Relaxed structures: R-3m RbDyS2(10-11) on P-3m1 CaCd2As2(0001)

4 cells of RbDyS2(10-11) on 7 of CaCd2As2(0001), with [01-1-1] along [1-100]; the film is strained by −1.5% and −4.3% in the plane and +1.7% along its normal. The learned potential PET-MAD placed the film on the substrate, for up to three pairs of terminations. DFT then relaxed up to 6 Å on each side of the interface, with the rest of the substrate held and the rest of the film rigid, and the same atoms of each slab alone.

The interface (56 As, 28 Ca, 56 Cd, 24 Dy, 24 Rb and 48 S atoms), relaxed in r2SCAN+rVV10:
236
Lattice="0 7.617 0 -15.3919 -3.8085 0 0 0 64" pbc="T T F"
Cd -13.195 -2.537 7.189
Cd -10.996 1.271 7.189
Cd -6.598 1.271 7.189
Cd -2.201 1.271 7.189
Cd -8.797 5.08 7.189
Cd -4.399 5.08 7.189
Cd -0.002 5.08 7.189
As -10.999 -1.268 7.758
As -6.601 -1.268 7.758
As -13.197 2.54 7.758
As -8.8 2.54 7.758
As -4.402 2.54 7.758
As -0.004 2.54 7.758
As -2.203 6.349 7.758
Ca -15.39 -3.804 9.562
Ca -13.191 0.005 9.562
Ca -8.793 0.005 9.562
Ca -4.396 0.005 9.562
Ca -10.992 3.813 9.562
Ca -6.595 3.813 9.562
Ca -2.197 3.813 9.562
As -13.194 -2.539 11.244
As -10.995 1.27 11.244
As -6.597 1.27 11.244
As -2.2 1.27 11.244
As -8.796 5.078 11.244
As -4.398 5.078 11.244
As -0.001 5.078 11.244
Cd -10.994 -1.27 12.155
Cd -6.596 -1.27 12.155
Cd -13.193 2.539 12.155
Cd -8.795 2.539 12.155
Cd -4.398 2.539 12.155
Cd 0 2.539 12.155
Cd -2.199 6.348 12.155
Cd -13.193 -2.539 14.062
Cd -10.994 1.27 14.062
Cd -6.596 1.27 14.062
Cd -2.199 1.27 14.062
Cd -8.795 5.078 14.062
Cd -4.398 5.078 14.062
Cd 0 5.078 14.062
As -10.994 -1.27 14.999
As -6.596 -1.27 14.999
As -13.193 2.539 14.999
As -8.795 2.539 14.999
As -4.398 2.539 14.999
As 0 2.539 14.999
As -2.199 6.348 14.999
Ca -13.193 0 16.686
Ca -8.795 0 16.686
Ca -4.398 0 16.686
Ca 0 0 16.686
Ca -10.994 3.808 16.686
Ca -6.596 3.808 16.686
Ca -2.199 3.809 16.686
As -13.193 -2.539 18.372
As -10.994 1.27 18.372
As -6.596 1.27 18.372
As -2.199 1.27 18.372
As -8.795 5.078 18.372
As -4.398 5.078 18.372
As 0 5.078 18.372
Cd -10.994 -1.27 19.31
Cd -6.596 -1.27 19.31
Cd -13.193 2.539 19.31
Cd -8.795 2.539 19.31
Cd -4.398 2.539 19.31
Cd 0 2.539 19.31
Cd -2.199 6.348 19.31
Cd -13.193 -2.539 21.217
Cd -10.994 1.27 21.217
Cd -6.596 1.27 21.217
Cd -2.199 1.27 21.217
Cd -8.795 5.078 21.217
Cd -4.398 5.078 21.217
Cd 0 5.078 21.217
As -10.994 -1.27 22.154
As -6.596 -1.27 22.154
As -13.193 2.539 22.154
As -8.795 2.539 22.154
As -4.398 2.539 22.154
As 0 2.539 22.154
As -2.199 6.348 22.154
Ca -13.193 0 23.841
Ca -8.795 0 23.841
Ca -4.398 0 23.841
Ca 0 0 23.841
Ca -10.994 3.808 23.841
Ca -6.596 3.808 23.841
Ca -2.199 3.809 23.841
As -13.193 -2.539 25.527
As -10.994 1.27 25.527
As -6.596 1.27 25.527
As -2.199 1.27 25.527
As -8.795 5.078 25.527
As -4.398 5.078 25.527
As 0 5.078 25.527
Cd -10.994 -1.27 26.465
Cd -6.596 -1.27 26.465
Cd -13.193 2.539 26.465
Cd -8.795 2.539 26.465
Cd -4.398 2.539 26.465
Cd 0 2.539 26.465
Cd -2.199 6.348 26.465
Cd -13.193 -2.539 28.372
Cd -10.994 1.27 28.372
Cd -6.596 1.27 28.372
Cd -2.199 1.27 28.372
Cd -8.795 5.078 28.372
Cd -4.398 5.078 28.372
Cd 0 5.078 28.372
As -15.381 -1.267 29.315
As -10.995 -1.268 29.302
As -6.601 -1.269 29.263
As -13.192 2.533 29.303
As -8.812 2.524 29.294
As -4.393 2.537 29.318
As -2.19 6.352 29.268
Ca -6.656 3.844 30.905
Ca -8.79 -0.055 30.988
Ca -4.404 -0.121 30.953
Ca -15.384 3.74 31.009
Ca -11.028 3.803 31.01
Ca -2.133 3.918 30.961
Ca -13.133 0.065 31.066
As -13.135 -2.465 32.601
As -2.235 1.172 32.624
As -8.73 5.006 32.597
As -6.652 1.188 32.685
Cd -4.404 2.579 32.76
As -4.383 5.131 32.752
As -0.006 5.097 33.027
As -11.112 1.245 33.185
Cd -0.085 2.464 33.161
Cd -8.833 2.491 33.369
Cd -10.788 -1.433 33.627
Cd -6.638 -1.377 33.633
Cd -13.289 2.789 33.748
Cd -2.234 6.346 33.767
Rb -13.254 -0.527 35.535
Rb -5.005 1.299 35.61
S -14.169 4.001 36.128
S -10.473 -2.381 36.228
S -6.516 -1.465 36.268
S -2.63 -0.595 36.301
Dy -11.926 3.291 37.322
Dy -8.187 4.35 37.306
Dy -4.253 5.195 37.341
Dy -0.394 6.098 37.329
S -9.593 2.201 38.132
S -5.82 3.126 38.133
S -1.934 4.01 38.14
S -13.446 1.162 38.215
Rb -14.804 -1.631 38.772
Rb -7.125 0.361 38.847
Rb -10.871 -0.574 38.86
Rb -3.213 1.283 38.89
S -12.223 4.251 39.79
S -8.37 5.208 39.807
S -4.526 6.144 39.794
S -0.672 7.076 39.791
Dy -13.733 2.158 40.733
Dy -9.896 3.118 40.714
Dy -6.049 4.063 40.724
Dy -2.187 5 40.715
S -15.275 0.132 41.667
S -11.427 1.084 41.667
S -7.579 2.037 41.667
S -3.731 2.989 41.667
Rb -12.723 -1.665 42.463
Rb -8.874 -0.713 42.463
Rb -5.027 0.239 42.463
Rb -1.179 1.192 42.463
S -14.019 3.203 43.26
S -10.171 4.155 43.26
S -6.323 5.107 43.26
S -2.475 6.059 43.26
Dy -11.696 2.135 44.222
Dy -7.848 3.088 44.222
Dy -4 4.04 44.222
Dy -0.152 4.992 44.222
S -13.219 0.116 45.184
S -9.371 1.069 45.184
S -5.523 2.021 45.184
S -1.675 2.973 45.184
Rb -14.514 -2.633 45.98
Rb -10.666 -1.681 45.98
Rb -6.818 -0.729 45.98
Rb -2.97 0.224 45.98
S -11.962 3.187 46.776
S -8.114 4.139 46.776
S -4.266 5.091 46.776
S -0.418 6.043 46.776
Dy -13.487 1.167 47.739
Dy -9.639 2.12 47.739
Dy -5.791 3.072 47.739
Dy -1.943 4.024 47.739
S -15.01 -0.852 48.701
S -11.162 0.101 48.701
S -7.314 1.053 48.701
S -3.466 2.005 48.701
Rb -12.457 -2.649 49.497
Rb -8.609 -1.697 49.497
Rb -4.761 -0.745 49.497
Rb -0.913 0.207 49.497
S -13.754 2.219 50.294
S -9.906 3.171 50.294
S -6.058 4.123 50.294
S -2.21 5.075 50.294
Dy -15.294 0.187 51.256
Dy -11.445 1.158 51.265
Dy -7.598 2.091 51.256
Dy -3.749 3.062 51.265
S -12.945 -0.968 52.122
S -9.121 -0.012 52.132
S -5.249 0.937 52.122
S -1.425 1.893 52.132
Rb -14.281 3.873 53.125
Rb -6.585 5.777 53.125
Rb -10.366 4.859 53.192
Rb -2.67 6.763 53.192
S -7.865 3.006 53.843
S -0.169 4.91 53.843
S -11.705 2.112 53.896
S -4.009 4.016 53.896
Dy -13.216 -0.076 54.6
Dy -9.332 0.836 54.644
Dy -5.52 1.828 54.6
Dy -1.636 2.74 54.644
S -14.772 -1.883 55.747
S -7.076 0.022 55.747
S -10.999 -0.851 55.825
S -3.303 1.053 55.825
Rb -12.313 4.041 56.808
Rb -4.617 5.945 56.808

The strained slab of R-3m RbDyS2(10-11) alone (24 Dy, 24 Rb and 48 S atoms), relaxed in r2SCAN+rVV10:
96
Lattice="0 7.617 0 -15.3919 -3.8085 0 0 0 35.84" pbc="T T F"
Rb -12.865 -0.765 7.104
Rb -5.172 1.139 7.105
S -14.181 -3.484 8.099
S -6.486 -1.577 8.103
S -10.399 -2.457 8.174
S -2.703 -0.554 8.172
Dy -11.963 3.367 9.327
Dy -8.15 4.35 9.292
Dy -4.268 5.271 9.327
Dy -0.454 6.254 9.291
S -13.473 1.179 10.026
S -5.778 3.083 10.025
S -9.62 2.19 10.084
S -1.924 4.094 10.084
Rb -14.817 -1.565 10.718
Rb -7.123 0.339 10.725
Rb -10.896 -0.582 10.797
Rb -3.202 1.322 10.793
S -12.236 4.259 11.787
S -8.361 5.207 11.78
S -4.54 6.163 11.788
S -0.666 7.112 11.779
Dy -13.735 2.138 12.66
Dy -9.888 3.106 12.664
Dy -6.039 4.042 12.66
Dy -2.191 5.01 12.663
S -15.274 0.125 13.615
S -11.426 1.077 13.615
S -7.578 2.029 13.615
S -3.73 2.981 13.615
Rb -12.721 -1.672 14.411
Rb -8.873 -0.72 14.411
Rb -5.026 0.232 14.411
Rb -1.177 1.184 14.411
S -14.018 3.196 15.207
S -10.17 4.148 15.207
S -6.322 5.1 15.207
S -2.474 6.052 15.207
Dy -11.695 2.128 16.169
Dy -7.847 3.08 16.169
Dy -3.999 4.032 16.169
Dy -0.151 4.984 16.169
S -13.218 0.109 17.132
S -9.37 1.061 17.132
S -5.522 2.013 17.132
S -1.674 2.965 17.132
Rb -14.513 -2.64 17.928
Rb -10.665 -1.688 17.928
Rb -6.817 -0.736 17.928
Rb -2.969 0.216 17.928
S -11.961 3.18 18.724
S -8.113 4.132 18.724
S -4.265 5.084 18.724
S -0.417 6.036 18.724
Dy -13.486 1.16 19.686
Dy -9.638 2.112 19.686
Dy -5.79 3.064 19.686
Dy -1.942 4.016 19.686
S -15.009 -0.859 20.649
S -11.161 0.093 20.649
S -7.313 1.045 20.649
S -3.465 1.997 20.649
Rb -12.456 -2.656 21.445
Rb -8.608 -1.704 21.445
Rb -4.76 -0.752 21.445
Rb -0.912 0.2 21.445
S -13.752 2.212 22.241
S -9.905 3.164 22.241
S -6.056 4.116 22.241
S -2.209 5.068 22.241
Dy -15.293 0.179 23.204
Dy -11.444 1.151 23.213
Dy -7.597 2.084 23.204
Dy -3.748 3.055 23.213
S -12.944 -0.975 24.07
S -9.12 -0.019 24.08
S -5.248 0.929 24.07
S -1.424 1.885 24.08
Rb -14.28 3.865 25.072
Rb -10.365 4.851 25.14
Rb -6.584 5.77 25.072
Rb -2.669 6.756 25.14
S -11.704 2.105 25.844
S -7.864 2.998 25.791
S -4.008 4.009 25.844
S -0.168 4.902 25.791
Dy -13.214 -0.083 26.548
Dy -5.519 1.821 26.548
Dy -9.331 0.829 26.592
Dy -1.635 2.733 26.592
S -14.771 -1.89 27.695
S -7.075 0.014 27.695
S -10.998 -0.859 27.772
S -3.302 1.046 27.772
Rb -12.312 4.033 28.756
Rb -4.616 5.938 28.756
